Relaxed structures: R-3m RbErO2(10-14) on Cmcm Gd3NbO7(100)

3 cells of RbErO2(10-14) on 1 of Gd3NbO7(100), with [20-2-1] along [001]; the film is strained by +2.6% and −0.9% in the plane and +0.0% along its normal. The learned potential PET-MAD placed the film on the substrate, for up to three pairs of terminations. DFT then relaxed up to 6 Å on each side of the interface, with the rest of the substrate held and the rest of the film rigid, and the same atoms of each slab alone.

The interface (24 Er, 30 Gd, 10 Nb, 118 O and 24 Rb atoms), relaxed in r2SCAN+rVV10:
206
Lattice="7.5122 0 0 0 10.5427 0 0 0 53.76" pbc="T T F"
O 7.463 9.856 7.372
Gd 6.602 8.081 7.611
Gd 1.891 3.355 7.71
O 3.684 4.6 7.695
O 7.458 4.152 7.857
O 0.633 6.842 8.454
O 1.923 1.734 9.018
O 5.418 8.884 9.139
O 5.644 6.01 9.199
Gd 0.153 0.171 9.331
Nb 0.011 5.308 9.368
O 1.929 4.581 9.543
Nb 3.892 5.193 9.466
O 5.669 1.207 9.561
O 1.945 9.504 9.717
Gd 3.875 10.472 9.715
O 3.493 6.618 10.678
O 4.106 3.902 10.763
O 7.315 3.943 10.827
O 0.08 6.518 11.039
Gd 5.645 7.71 11.041
Gd 1.867 2.825 11.081
Gd 1.73 8.036 11.248
Gd 5.763 2.407 11.323
O 0.343 1.33 11.612
O 3.476 1.3 11.576
O 4.107 9.238 11.636
O 7.185 9.268 11.577
Nb 0 0 13.045
Nb 3.756 0 13.045
O 5.634 0.698 13.045
O 5.634 3.838 13.045
O 1.878 3.906 13.045
Gd 0 5.271 13.045
Gd 3.756 5.271 13.045
O 5.634 6.637 13.045
O 1.878 6.705 13.045
O 1.878 9.845 13.045
O 0.239 1.304 14.505
O 3.517 1.304 14.505
O 3.995 9.238 14.505
O 7.274 9.238 14.505
Gd 5.634 2.444 14.77
Gd 1.878 8.098 14.77
Gd 1.878 2.827 15.035
Gd 5.634 7.716 15.035
O 3.995 3.967 15.3
O 7.274 3.967 15.3
O 0.239 6.576 15.3
O 3.517 6.576 15.3
Gd 0 0 16.76
Gd 3.756 0 16.76
O 1.878 1.433 16.76
O 5.634 1.366 16.76
O 1.878 4.574 16.76
Nb 0 5.271 16.76
Nb 3.756 5.271 16.76
O 5.634 5.969 16.76
O 5.634 9.11 16.76
O 1.878 9.177 16.76
O 3.995 3.967 18.22
O 7.274 3.967 18.22
O 0.239 6.576 18.22
O 3.517 6.576 18.22
Gd 1.878 2.827 18.485
Gd 5.634 7.716 18.485
Gd 5.634 2.444 18.75
Gd 1.878 8.098 18.75
O 0.239 1.304 19.015
O 3.517 1.304 19.015
O 3.995 9.238 19.015
O 7.274 9.238 19.015
Gd 0.024 5.293 20.268
Gd 3.719 5.291 20.423
O 1.874 6.646 20.383
O 5.634 6.606 20.406
O 5.632 0.657 20.482
O 1.882 9.801 20.49
Nb 0.009 10.531 20.46
Nb 3.744 10.524 20.499
O 1.856 3.841 20.599
O 5.67 3.824 20.593
O 7.241 9.133 21.842
O 0.274 1.279 21.919
O 3.474 1.272 21.935
O 4.008 9.149 21.927
Gd 1.964 7.9 22.224
Gd 5.6 2.36 22.279
O 0.145 6.319 22.491
Gd 5.578 7.577 22.492
O 3.596 6.32 22.578
Gd 1.943 2.718 22.851
O 4.138 3.522 23.529
O 7.099 3.473 23.805
Gd 0.026 10.331 23.785
O 5.642 0.987 23.997
O 1.891 4.775 24.032
Nb 0.012 5.286 24.085
O 1.797 8.971 24.088
O 5.631 5.846 24.166
Gd 3.636 10.303 24.2
O 1.772 1.167 24.335
O 5.842 8.805 24.355
Nb 3.701 5.337 24.513
Gd 5.097 2.423 25.611
O 3.692 6.88 25.569
O 0.225 6.137 25.711
O 3.875 4.251 26.082
Gd 5.856 7.399 26.065
O 3.936 0.693 26.164
Rb 1.271 0.706 27.188
Rb 0.958 4.144 27.577
O 5.87 2.41 27.677
O 5.745 9.018 27.718
O 5.713 6.018 27.977
Rb 0.953 7.648 28.012
Er 4.456 0.481 28.272
Er 4.399 4.191 28.359
O 3.097 2.335 28.613
Er 4.249 7.577 28.591
O 2.921 5.829 28.707
O 2.981 9.399 28.655
O 4.457 0.558 30.538
Rb 6.838 2.325 30.59
O 4.433 4.115 30.562
Rb 6.777 5.832 30.719
O 4.401 7.619 30.666
Rb 6.805 9.374 30.684
Er 2.963 2.323 30.821
Er 2.885 5.8 30.921
Er 2.91 9.426 30.901
O 1.509 0.592 31.137
O 1.499 4.073 31.13
O 1.491 7.615 31.112
O 2.904 2.359 33.115
O 2.904 5.873 33.115
O 2.904 9.387 33.115
Er 1.417 0.563 33.381
Rb 5.171 0.56 33.383
Er 1.417 4.077 33.381
Rb 5.171 4.074 33.383
Er 1.417 7.591 33.381
Rb 5.171 7.588 33.383
O 7.438 2.278 33.647
O 7.438 5.792 33.647
O 7.438 9.307 33.647
O 1.37 0.602 35.645
O 1.37 4.116 35.645
O 1.37 7.63 35.645
Rb 3.637 2.317 35.912
Er 7.396 2.32 35.911
Rb 3.637 5.831 35.912
Er 7.396 5.834 35.911
Rb 3.637 9.345 35.912
Er 7.396 9.348 35.911
O 5.904 0.521 36.177
O 5.904 4.035 36.177
O 5.904 7.549 36.177
O 7.349 2.359 38.175
O 7.349 5.873 38.175
O 7.349 9.387 38.175
Rb 2.104 0.56 38.442
Er 5.862 0.563 38.441
Rb 2.104 4.074 38.442
Er 5.862 4.077 38.441
Rb 2.104 7.588 38.442
Er 5.862 7.591 38.441
O 4.371 2.278 38.707
O 4.371 5.792 38.707
O 4.371 9.307 38.707
O 5.815 0.602 40.705
O 5.815 4.116 40.705
O 5.815 7.63 40.705
Rb 0.57 2.317 40.972
Er 4.328 2.32 40.97
Rb 0.57 5.831 40.972
Er 4.328 5.834 40.97
Rb 0.57 9.345 40.972
Er 4.328 9.348 40.97
O 2.837 0.521 41.237
O 2.837 4.035 41.237
O 2.837 7.549 41.237
O 4.277 2.3 43.27
O 4.277 5.814 43.27
O 4.277 9.328 43.27
Er 2.844 0.544 43.566
Rb 6.491 0.547 43.575
Er 2.844 4.058 43.566
Rb 6.491 4.061 43.575
Er 2.844 7.572 43.566
Rb 6.491 7.575 43.575
O 1.315 2.301 43.792
O 1.315 5.815 43.792
O 1.315 9.329 43.792
O 2.713 0.547 45.841
O 2.713 4.061 45.841
O 2.713 7.575 45.841
Er 1.156 2.3 45.959
Er 1.156 5.814 45.959
Er 1.156 9.328 45.959
O 7.297 0.548 46.23
O 7.297 4.062 46.23
O 7.297 7.577 46.23
Rb 4.958 2.303 46.531
Rb 4.958 5.817 46.531
Rb 4.958 9.331 46.531

The strained slab of R-3m RbErO2(10-14) alone (24 Er, 48 O and 24 Rb atoms), relaxed in r2SCAN+rVV10:
96
Lattice="7.5122 0 0 0 10.5427 0 0 0 32" pbc="T T F"
Rb 0.613 0.757 6.817
Rb 0.613 4.271 6.812
Rb 0.613 7.785 6.809
O 5.731 2.514 7.062
O 5.731 6.029 7.061
O 5.731 9.543 7.061
Er 4.388 0.757 7.329
Er 4.388 4.271 7.329
Er 4.388 7.786 7.329
O 2.863 2.515 7.428
O 2.862 6.029 7.428
O 2.863 9.543 7.428
O 4.231 0.758 9.45
O 4.231 4.272 9.45
O 4.231 7.786 9.45
Er 2.729 2.515 9.675
Rb 6.586 2.51 9.681
Er 2.728 6.029 9.675
Rb 6.587 6.024 9.68
Er 2.728 9.543 9.675
Rb 6.586 9.538 9.68
O 1.311 0.757 9.943
O 1.311 4.271 9.943
O 1.311 7.785 9.943
O 2.736 2.538 11.945
O 2.736 6.052 11.945
O 2.736 9.566 11.945
Er 1.249 0.741 12.211
Rb 5.004 0.738 12.212
Er 1.249 4.256 12.211
Rb 5.004 4.253 12.212
Er 1.249 7.77 12.211
Rb 5.004 7.767 12.212
O 7.271 2.457 12.477
O 7.271 5.971 12.477
O 7.271 9.485 12.477
O 1.203 0.78 14.475
O 1.203 4.295 14.475
O 1.203 7.809 14.475
Rb 3.47 2.495 14.742
Er 7.228 2.498 14.741
Rb 3.47 6.01 14.742
Er 7.228 6.013 14.741
Rb 3.47 9.524 14.742
Er 7.228 9.527 14.741
O 5.737 0.7 15.007
O 5.737 4.214 15.007
O 5.737 7.728 15.007
O 7.181 2.538 17.005
O 7.181 6.052 17.005
O 7.181 9.566 17.005
Rb 1.936 0.738 17.272
Er 5.694 0.741 17.27
Rb 1.936 4.253 17.272
Er 5.694 4.256 17.27
Rb 1.936 7.767 17.272
Er 5.694 7.77 17.27
O 4.203 2.457 17.537
O 4.203 5.971 17.537
O 4.203 9.485 17.537
O 5.648 0.78 19.535
O 5.648 4.295 19.535
O 5.648 7.809 19.535
Rb 0.403 2.495 19.802
Er 4.161 2.498 19.8
Rb 0.403 6.01 19.802
Er 4.161 6.013 19.8
Rb 0.403 9.524 19.802
Er 4.161 9.527 19.8
O 2.67 0.7 20.067
O 2.67 4.214 20.067
O 2.67 7.728 20.067
O 4.109 2.478 22.099
O 4.109 5.993 22.099
O 4.109 9.507 22.099
Er 2.676 0.723 22.396
Rb 6.323 0.726 22.405
Er 2.676 4.237 22.396
Rb 6.323 4.24 22.405
Er 2.676 7.751 22.396
Rb 6.323 7.754 22.405
O 1.147 2.48 22.622
O 1.147 5.994 22.622
O 1.147 9.508 22.622
O 2.545 0.726 24.671
O 2.545 4.24 24.671
O 2.545 7.754 24.671
Er 0.989 2.479 24.789
Er 0.989 5.993 24.789
Er 0.989 9.507 24.789
O 7.13 0.727 25.06
O 7.13 4.241 25.06
O 7.13 7.755 25.06
Rb 4.791 2.481 25.361
Rb 4.791 5.996 25.361
Rb 4.791 9.51 25.361

The interface (24 Er, 30 Gd, 10 Nb, 118 O and 24 Rb atoms), relaxed in r2SCAN+rVV10:
206
Lattice="7.5122 0 0 0 10.5427 0 0 0 53.76" pbc="T T F"
Gd 1.883 7.858 7.384
Gd 1.874 3.069 7.488
O 3.886 3.815 7.671
O 7.38 3.822 7.666
O 0.397 6.562 7.727
O 3.361 6.551 7.717
O 1.871 1.453 8.773
Nb 3.816 5.159 8.981
Nb 7.456 5.162 8.984
O 1.882 9.184 9.003
O 5.632 9.16 8.989
O 1.878 4.507 9.132
O 5.635 5.748 9.127
O 5.635 1.259 9.28
Gd 3.902 10.514 9.424
Gd 7.367 10.515 9.424
O 0.206 6.558 10.534
O 3.548 6.56 10.53
O 7.34 3.948 10.593
O 3.928 3.95 10.596
Gd 5.634 7.624 10.6
Gd 1.879 2.866 10.798
Gd 5.634 2.575 10.994
Gd 1.879 7.939 11.018
O 0.304 1.277 11.279
O 3.45 1.277 11.278
O 4.032 9.232 11.291
O 7.236 9.232 11.29
Nb 0 0 12.75
Nb 3.756 0 12.75
O 5.634 0.698 12.75
O 5.634 3.838 12.75
O 1.878 3.906 12.75
Gd 0 5.271 12.75
Gd 3.756 5.271 12.75
O 5.634 6.637 12.75
O 1.878 6.705 12.75
O 1.878 9.845 12.75
O 0.239 1.304 14.209
O 3.517 1.304 14.209
O 3.995 9.238 14.209
O 7.274 9.238 14.209
Gd 5.634 2.444 14.475
Gd 1.878 8.098 14.475
Gd 1.878 2.827 14.74
Gd 5.634 7.716 14.74
O 3.995 3.967 15.005
O 7.274 3.967 15.005
O 0.239 6.576 15.005
O 3.517 6.576 15.005
Gd 0 0 16.465
Gd 3.756 0 16.465
O 1.878 1.433 16.465
O 5.634 1.366 16.465
O 1.878 4.574 16.465
Nb 0 5.271 16.465
Nb 3.756 5.271 16.465
O 5.634 5.969 16.465
O 5.634 9.11 16.465
O 1.878 9.177 16.465
O 3.995 3.967 17.924
O 7.274 3.967 17.924
O 0.239 6.576 17.924
O 3.517 6.576 17.924
Gd 1.878 2.827 18.189
Gd 5.634 7.716 18.189
Gd 5.634 2.444 18.455
Gd 1.878 8.098 18.455
O 0.239 1.304 18.72
O 3.517 1.304 18.72
O 3.995 9.238 18.72
O 7.274 9.238 18.72
Gd 3.723 5.308 20.035
O 1.839 6.633 20.104
O 5.648 6.61 20.146
Nb 3.754 0.001 20.153
O 5.643 0.703 20.193
O 5.513 3.807 20.232
O 1.888 9.806 20.187
Nb 0.015 10.527 20.151
O 1.978 3.803 20.289
Gd 0.008 5.184 20.313
O 4.03 9.183 21.61
O 7.21 9.196 21.571
O 0.316 1.251 21.673
O 3.497 1.254 21.669
Gd 5.687 2.471 21.947
Gd 1.888 7.877 21.925
Gd 5.605 7.583 22.201
O 7.361 3.916 22.333
O 3.575 6.365 22.293
O 0.135 6.505 22.324
Gd 1.955 2.834 22.486
O 4.204 3.644 23.235
Gd 0.04 10.425 23.479
Gd 3.72 10.403 23.535
O 1.853 9.151 23.705
O 1.871 4.822 23.784
O 5.643 1.173 23.878
Nb 7.48 5.264 23.933
O 5.602 5.933 23.923
O 5.772 8.984 24.022
O 1.982 1.276 24.137
Nb 3.648 5.453 24.152
O 7.115 3.773 25.072
O 3.594 7.034 25.181
Gd 5.217 2.811 25.296
O 0.206 6.53 25.31
O 3.794 4.416 25.803
Gd 5.725 7.554 25.758
Rb 1.591 8.475 26.297
Rb 0.864 1.626 26.698
O 5.328 9.299 27.262
O 5.496 2.445 27.457
Rb 0.495 4.87 27.503
O 5.474 6.24 27.697
Er 4.098 4.418 28.057
Er 4.167 0.758 28.194
Er 4.025 7.811 28.331
O 2.818 2.517 28.358
O 2.716 6.082 28.446
O 2.74 9.661 28.444
Rb 6.802 9.55 30.038
O 4.285 0.793 30.286
O 4.201 4.329 30.282
Rb 6.621 2.554 30.376
O 4.215 7.858 30.403
Rb 6.573 6.113 30.466
Er 2.718 2.587 30.609
Er 2.683 6.05 30.676
Er 2.695 9.617 30.683
O 1.329 0.829 30.915
O 1.293 4.313 30.892
O 1.32 7.842 30.924
O 2.71 2.593 32.882
O 2.71 6.107 32.882
O 2.71 9.621 32.882
Er 1.223 0.796 33.148
Rb 4.977 0.793 33.15
Er 1.223 4.311 33.148
Rb 4.977 4.308 33.15
Er 1.223 7.825 33.148
Rb 4.977 7.822 33.15
O 7.244 2.512 33.414
O 7.244 6.026 33.414
O 7.244 9.54 33.414
O 1.176 0.836 35.412
O 1.176 4.35 35.412
O 1.176 7.864 35.412
Rb 3.444 2.55 35.679
Er 7.202 2.554 35.678
Rb 3.444 6.065 35.679
Er 7.202 6.068 35.678
Rb 3.444 9.579 35.679
Er 7.202 9.582 35.678
O 5.711 0.755 35.944
O 5.711 4.269 35.944
O 5.711 7.783 35.944
O 7.155 2.593 37.942
O 7.155 6.107 37.942
O 7.155 9.621 37.942
Rb 1.91 0.793 38.209
Er 5.668 0.796 38.208
Rb 1.91 4.308 38.209
Er 5.668 4.311 38.208
Rb 1.91 7.822 38.209
Er 5.668 7.825 38.208
O 4.177 2.512 38.474
O 4.177 6.026 38.474
O 4.177 9.54 38.474
O 5.621 0.836 40.472
O 5.621 4.35 40.472
O 5.621 7.864 40.472
Rb 0.377 2.55 40.739
Er 4.135 2.554 40.737
Rb 0.377 6.065 40.739
Er 4.135 6.068 40.737
Rb 0.377 9.579 40.739
Er 4.135 9.582 40.737
O 2.643 0.755 41.004
O 2.643 4.269 41.004
O 2.643 7.783 41.004
O 4.083 2.534 43.037
O 4.083 6.048 43.037
O 4.083 9.562 43.037
Er 2.65 0.778 43.333
Rb 6.297 0.781 43.342
Er 2.65 4.292 43.333
Rb 6.297 4.295 43.342
Er 2.65 7.806 43.333
Rb 6.297 7.809 43.342
O 1.121 2.535 43.559
O 1.121 6.049 43.559
O 1.121 9.563 43.559
O 2.519 0.781 45.608
O 2.519 4.295 45.608
O 2.519 7.809 45.608
Er 0.962 2.534 45.726
Er 0.962 6.048 45.726
Er 0.962 9.562 45.726
O 7.104 0.782 45.997
O 7.104 4.296 45.997
O 7.104 7.81 45.997
Rb 4.765 2.536 46.298
Rb 4.765 6.051 46.298
Rb 4.765 9.565 46.298

The interface (24 Er, 30 Gd, 10 Nb, 118 O and 24 Rb atoms), relaxed in r2SCAN+rVV10:
206
Lattice="7.5122 0 0 0 10.5427 0 0 0 51.84" pbc="T T F"
Gd 1.875 3.152 6.57
Gd 5.632 7.391 6.571
O 3.874 3.9 6.775
O 7.394 3.902 6.774
O 0.123 6.66 6.793
O 3.631 6.656 6.791
O 1.874 1.576 7.893
O 5.633 8.964 7.894
Nb 0.005 5.275 8.078
Nb 3.759 5.271 8.076
O 1.88 4.631 8.227
O 5.636 5.907 8.222
O 5.634 1.145 8.418
O 1.879 9.396 8.421
Gd 3.755 0.001 8.549
Gd 0 10.541 8.548
O 3.944 3.967 9.674
O 7.324 3.966 9.672
O 0.185 6.569 9.683
O 3.57 6.57 9.682
Gd 1.878 2.901 9.908
Gd 5.634 7.641 9.909
Gd 5.635 2.582 10.062
Gd 1.879 7.958 10.063
O 0.342 1.282 10.402
O 3.411 1.282 10.402
O 4.099 9.261 10.402
O 7.168 9.26 10.403
Nb 0 0 11.868
Nb 3.756 0 11.868
O 5.634 0.698 11.868
O 5.634 3.838 11.868
O 1.878 3.906 11.868
Gd 0 5.271 11.868
Gd 3.756 5.271 11.868
O 5.634 6.637 11.868
O 1.878 6.705 11.868
O 1.878 9.845 11.868
O 0.239 1.304 13.327
O 3.517 1.304 13.327
O 3.995 9.238 13.327
O 7.274 9.238 13.327
Gd 5.634 2.444 13.593
Gd 1.878 8.098 13.593
Gd 1.878 2.827 13.858
Gd 5.634 7.716 13.858
O 3.995 3.967 14.123
O 7.274 3.967 14.123
O 0.239 6.576 14.123
O 3.517 6.576 14.123
Gd 0 0 15.583
Gd 3.756 0 15.583
O 1.878 1.433 15.583
O 5.634 1.366 15.583
O 1.878 4.574 15.583
Nb 0 5.271 15.583
Nb 3.756 5.271 15.583
O 5.634 5.969 15.583
O 5.634 9.11 15.583
O 1.878 9.177 15.583
O 3.995 3.967 17.042
O 7.274 3.967 17.042
O 0.239 6.576 17.042
O 3.517 6.576 17.042
Gd 1.878 2.827 17.307
Gd 5.634 7.716 17.307
Gd 5.634 2.444 17.573
Gd 1.878 8.098 17.573
O 0.239 1.304 17.838
O 3.517 1.304 17.838
O 3.995 9.238 17.838
O 7.274 9.238 17.838
Nb 7.51 -0.001 19.276
O 5.637 0.73 19.312
O 1.886 3.91 19.294
O 5.606 3.879 19.265
Gd 7.502 5.264 19.291
O 1.83 6.711 19.306
O 5.659 6.691 19.338
O 1.881 9.82 19.328
Nb 3.753 10.537 19.253
Gd 3.745 5.309 19.39
O 0.318 1.306 20.747
O 3.438 1.33 20.698
O 4.099 9.287 20.764
O 7.194 9.284 20.783
Gd 5.623 2.557 21.065
Gd 1.858 7.984 21.149
Gd 1.877 2.918 21.302
Gd 5.648 7.656 21.348
O 7.308 4.014 21.445
O 3.565 6.567 21.494
O 3.941 3.995 21.552
O 0.198 6.604 21.716
Gd 3.743 0.091 22.571
Gd 0.022 0.063 22.684
O 5.617 1.223 22.812
O 1.889 9.337 22.913
O 1.825 4.647 23.025
O 5.605 5.852 22.998
Nb 7.42 5.115 23.125
Nb 3.698 5.271 23.136
O 1.968 1.526 23.153
O 5.738 9.051 23.34
O 7.246 3.587 24.238
O 3.598 6.753 24.351
O 3.839 3.973 24.501
O 0.024 6.274 24.734
Gd 5.678 7.448 24.723
Gd 1.788 3 24.765
Rb 2.912 9.248 25.467
O 1.264 1.073 26.322
Rb 4.098 2.353 26.697
O 1.431 4.167 26.793
Rb 3.713 5.795 26.865
O 6.003 7.887 26.945
Er 0.162 6.043 26.99
O 1.313 7.932 27.04
Er 7.445 9.628 27.114
Er 7.364 2.605 27.157
O 6.082 4.383 27.342
O 6.068 0.809 27.36
O 7.408 6.127 29.248
O 7.399 9.597 29.229
Rb 2.336 0.762 29.276
O 7.437 2.559 29.29
Rb 2.253 4.289 29.513
Er 5.964 4.374 29.539
Er 5.929 7.825 29.524
Rb 2.271 7.869 29.494
Er 5.924 0.801 29.56
O 4.51 2.575 29.778
O 4.518 6.099 29.792
O 4.534 9.583 29.83
O 5.937 0.789 31.781
O 5.937 4.304 31.781
O 5.937 7.818 31.781
Rb 0.692 2.589 32.049
Er 4.45 2.586 32.047
Rb 0.692 6.103 32.049
Er 4.45 6.1 32.047
Rb 0.692 9.617 32.049
Er 4.45 9.614 32.047
O 2.959 0.87 32.313
O 2.959 4.385 32.313
O 2.959 7.899 32.313
O 4.403 2.546 34.311
O 4.403 6.061 34.311
O 4.403 9.575 34.311
Er 2.917 0.829 34.577
Rb 6.671 0.832 34.578
Er 2.917 4.343 34.577
Rb 6.671 4.346 34.578
Er 2.917 7.857 34.577
Rb 6.671 7.86 34.578
O 1.425 2.627 34.843
O 1.425 6.142 34.843
O 1.425 9.656 34.843
O 2.87 0.789 36.841
O 2.87 4.304 36.841
O 2.87 7.818 36.841
Er 1.383 2.586 37.107
Rb 5.137 2.589 37.108
Er 1.383 6.1 37.107
Rb 5.137 6.103 37.108
Er 1.383 9.614 37.107
Rb 5.137 9.617 37.108
O 7.404 0.87 37.373
O 7.404 4.385 37.373
O 7.404 7.899 37.373
O 1.336 2.546 39.371
O 1.336 6.061 39.371
O 1.336 9.575 39.371
Rb 3.603 0.832 39.638
Er 7.362 0.829 39.637
Rb 3.603 4.346 39.638
Er 7.362 4.343 39.637
Rb 3.603 7.86 39.638
Er 7.362 7.857 39.637
O 5.871 2.627 39.903
O 5.871 6.142 39.903
O 5.871 9.656 39.903
O 7.31 0.849 41.936
O 7.31 4.363 41.936
O 7.31 7.877 41.936
Rb 2.012 2.601 42.241
Er 5.877 2.604 42.232
Rb 2.012 6.116 42.241
Er 5.877 6.118 42.232
Rb 2.012 9.63 42.241
Er 5.877 9.633 42.232
O 4.348 0.847 42.458
O 4.348 4.362 42.458
O 4.348 7.876 42.458
O 5.746 2.601 44.507
O 5.746 6.116 44.507
O 5.746 9.63 44.507
Er 4.189 0.848 44.625
Er 4.189 4.363 44.625
Er 4.189 7.877 44.625
O 2.818 2.6 44.896
O 2.818 6.114 44.896
O 2.818 9.629 44.896
Rb 0.479 0.846 45.197
Rb 0.479 4.36 45.197
Rb 0.479 7.874 45.197
